Relaxed crystal structures

TiMnRuGe (I-4m2), relaxed in r2SCAN:
{"group": "I-4m2", "cell": {"a": 4.039, "c": 6.879}, "sites": [["Ti", "2a", 0, 0, 0], ["Mn", "2c", 0, 0.5, 0.25], ["Ru", "2d", 0, 0.5, 0.75], ["Ge", "2b", 0, 0, 0.5]]}

Ti3TaFe2Ru6Ge4 (R-3m), relaxed in r2SCAN:
{"group": "R-3m", "cell": {"a": 8.539, "c": 10.408}, "sites": [["Ta", "3a", 0, 0, 0], ["Ti", "9e", 0.5, 0, 0], ["Ge", "3b", 0, 0, 0.5], ["Ge", "9d", 0.5, 0, 0.5], ["Fe", "6c", 0, 0, 0.2496], ["Ru", "18h", 0.1675, 0.8325, 0.0834]]}

Ti3CrRu8GaGe3 (Pm-3m), relaxed in r2SCAN:
{"group": "Pm-3m", "cell": {"a": 6.024}, "sites": [["Cr", "1a", 0, 0, 0], ["Ti", "3c", 0, 0.5, 0.5], ["Ga", "1b", 0.5, 0.5, 0.5], ["Ge", "3d", 0.5, 0, 0], ["Ru", "8g", 0.2476, 0.2476, 0.2476]]}

Ti3VRu8Ge4 (Pm-3m), relaxed in r2SCAN:
{"group": "Pm-3m", "cell": {"a": 6.024}, "sites": [["V", "1a", 0, 0, 0], ["Ti", "3c", 0, 0.5, 0.5], ["Ge", "1b", 0.5, 0.5, 0.5], ["Ge", "3d", 0.5, 0, 0], ["Ru", "8g", 0.2489, 0.2489, 0.2489]]}

Hf3VRu8Ge4 (Pm-3m), relaxed in PBEsol:
{"group": "Pm-3m", "cell": {"a": 6.132}, "sites": [["V", "1a", 0, 0, 0], ["Hf", "3c", 0, 0.5, 0.5], ["Ge", "1b", 0.5, 0.5, 0.5], ["Ge", "3d", 0.5, 0, 0], ["Ru", "8g", 0.2446, 0.2446, 0.2446]]}

Ti3VRu8Ge3Si (Pm-3m), relaxed in r2SCAN:
{"group": "Pm-3m", "cell": {"a": 6.005}, "sites": [["V", "1a", 0, 0, 0], ["Ti", "3c", 0, 0.5, 0.5], ["Si", "1b", 0.5, 0.5, 0.5], ["Ge", "3d", 0.5, 0, 0], ["Ru", "8g", 0.2508, 0.2508, 0.2508]]}

Ti7VRu16Ge8 (Fm-3m), relaxed in r2SCAN:
{"group": "Fm-3m", "cell": {"a": 12.065}, "sites": [["V", "4a", 0, 0, 0], ["Ti", "4b", 0.5, 0.5, 0.5], ["Ti", "24d", 0, 0.25, 0.25], ["Ge", "8c", 0.25, 0.25, 0.25], ["Ge", "24e", 0.2496, 0, 0], ["Ru", "32f", 0.1245, 0.1245, 0.1245], ["Ru", "32f", 0.375, 0.375, 0.375]]}

Ti2VRu6Ge3 (I4/mmm), relaxed in PBEsol:
{"group": "I4/mmm", "cell": {"a": 4.236, "c": 17.985}, "sites": [["V", "2a", 0, 0, 0], ["Ti", "4e", 0, 0, 0.334], ["Ge", "2b", 0, 0, 0.5], ["Ge", "4e", 0, 0, 0.1665], ["Ru", "4d", 0, 0.5, 0.25], ["Ru", "8g", 0, 0.5, 0.0822]]}

ScTi2VRu8Ge3As (P4/mmm), no spin, relaxed in r2SCAN:
{"group": "P4/mmm", "cell": {"a": 6.052, "c": 6.051}, "sites": [["V", "1a", 0, 0, 0], ["Sc", "1c", 0.5, 0.5, 0], ["Ti", "2e", 0, 0.5, 0.5], ["As", "1b", 0, 0, 0.5], ["Ge", "1d", 0.5, 0.5, 0.5], ["Ge", "2f", 0, 0.5, 0], ["Ru", "8r", 0.2439, 0.2439, 0.2522]]}

ScTi2VRu8Ge3As (P4/mmm), relaxed in r2SCAN:
{"group": "P4/mmm", "cell": {"a": 6.054, "c": 6.055}, "sites": [["V", "1a", 0, 0, 0], ["Sc", "1c", 0.5, 0.5, 0], ["Ti", "2e", 0, 0.5, 0.5], ["As", "1b", 0, 0, 0.5], ["Ge", "1d", 0.5, 0.5, 0.5], ["Ge", "2f", 0, 0.5, 0], ["Ru", "8r", 0.2446, 0.2446, 0.2532]]}

Ti3VRu4Os4Ge4 (P-43m), relaxed in PBEsol:
{"group": "P-43m", "cell": {"a": 6.023}, "sites": [["V", "1a", 0, 0, 0], ["Ti", "3c", 0, 0.5, 0.5], ["Ge", "1b", 0.5, 0.5, 0.5], ["Ge", "3d", 0.5, 0, 0], ["Ru", "4e", 0.2497, 0.2497, 0.2497], ["Os", "4e", 0.7527, 0.7527, 0.7527]]}

Ti2VRu6SnGe2 (I4/mmm), relaxed in PBEsol:
{"group": "I4/mmm", "cell": {"a": 4.282, "c": 18.262}, "sites": [["V", "2a", 0, 0, 0], ["Ti", "4e", 0, 0, 0.3313], ["Sn", "2b", 0, 0, 0.5], ["Ge", "4e", 0, 0, 0.1675], ["Ru", "4d", 0, 0.5, 0.25], ["Ru", "8g", 0, 0.5, 0.0865]]}

TiV3Ru8SnGe3 (Pm-3m), relaxed in r2SCAN:
{"group": "Pm-3m", "cell": {"a": 6.053}, "sites": [["Sn", "1a", 0, 0, 0], ["Ge", "3c", 0, 0.5, 0.5], ["Ti", "1b", 0.5, 0.5, 0.5], ["V", "3d", 0.5, 0, 0], ["Ru", "8g", 0.2531, 0.2531, 0.2531]]}

TiVRu4Ge2 (R-3m), relaxed in r2SCAN:
{"group": "R-3m", "cell": {"a": 4.252, "c": 20.825}, "sites": [["V", "3a", 0, 0, 0], ["Ti", "3b", 0, 0, 0.5], ["Ge", "6c", 0, 0, 0.2504], ["Ru", "6c", 0, 0, 0.1244], ["Ru", "6c", 0, 0, 0.3744]]}
